Relaxed crystal structures

SrAlGeCl (P3m1), relaxed in HSE06:
{"group": "P3m1", "cell": {"a": 4.251, "c": 6.836}, "sites": [["Sr", "1a", 0, 0, 0], ["Al", "1b", "1/3", "2/3", 0.6184], ["Ge", "1c", "2/3", "1/3", 0.7079], ["Cl", "1b", "1/3", "2/3", 0.2503]]}

SrAlAsS (P3m1), relaxed in HSE06:
{"group": "P3m1", "cell": {"a": 4.141, "c": 6.887}, "sites": [["Sr", "1a", 0, 0, 0], ["Al", "1b", "1/3", "2/3", 0.5461], ["As", "1c", "2/3", "1/3", 0.6772], ["S", "1b", "1/3", "2/3", 0.2243]]}

AgAlS2 (P3m1), relaxed in HSE06:
{"group": "P3m1", "cell": {"a": 3.52, "c": 6.854}, "sites": [["Al", "1a", 0, 0, 0], ["Ag", "1b", "1/3", "2/3", 0.5352], ["S", "1c", "2/3", "1/3", 0.7975], ["S", "1b", "1/3", "2/3", 0.1801]]}

AgAlSe2 (P3m1), relaxed in HSE06:
{"group": "P3m1", "cell": {"a": 3.728, "c": 7.133}, "sites": [["Al", "1a", 0, 0, 0], ["Ag", "1b", "1/3", "2/3", 0.5405], ["Se", "1c", "2/3", "1/3", 0.7923], ["Se", "1b", "1/3", "2/3", 0.1831]]}

AuAlS2 (P3m1), relaxed in HSE06:
{"group": "P3m1", "cell": {"a": 3.502, "c": 6.834}, "sites": [["Al", "1a", 0, 0, 0], ["Au", "1b", "1/3", "2/3", 0.523], ["S", "1c", "2/3", "1/3", 0.7984], ["S", "1b", "1/3", "2/3", 0.1823]]}

CaAlCH (P3m1), relaxed in HSE06:
{"group": "P3m1", "cell": {"a": 3.445, "c": 4.98}, "sites": [["Ca", "1a", 0, 0, 0], ["Al", "1b", "1/3", "2/3", 0.5598], ["C", "1c", "2/3", "1/3", 0.6709], ["H", "1b", "1/3", "2/3", 0.2112]]}

MgAlAsSe (P3m1), relaxed in HSE06:
{"group": "P3m1", "cell": {"a": 3.96, "c": 6.547}, "sites": [["Mg", "1a", 0, 0, 0], ["Al", "1b", "1/3", "2/3", 0.5474], ["As", "1c", "2/3", "1/3", 0.6915], ["Se", "1b", "1/3", "2/3", 0.1825]]}

ScAlN2 (P3m1), relaxed in HSE06:
{"group": "P3m1", "cell": {"a": 3.156, "c": 5.206}, "sites": [["Sc", "1a", 0, 0, 0], ["Al", "1b", "1/3", "2/3", 0.5295], ["N", "1c", "2/3", "1/3", 0.6786], ["N", "1b", "1/3", "2/3", 0.1815]]}
